Relaxed crystal structures

FeF2 (Fddd), relaxed in r2SCAN+U:
{"group": "Fddd", "origin": 2, "cell": {"a": 5.534, "b": 5.903, "c": 9.984}, "sites": [["Fe", "8a", 0.125, 0.125, 0.125], ["F", "16g", 0.125, 0.125, 0.3398]]}

LiFeF4 (Immm), relaxed in r2SCAN+U:
{"group": "Immm", "cell": {"a": 6.355, "b": 8.102, "c": 2.964}, "sites": [["Fe", "2a", 0, 0, 0], ["Li", "2d", 0.5, 0, 0.5], ["F", "4e", 0.2991, 0, 0], ["F", "4h", 0, 0.1596, 0.5]]}
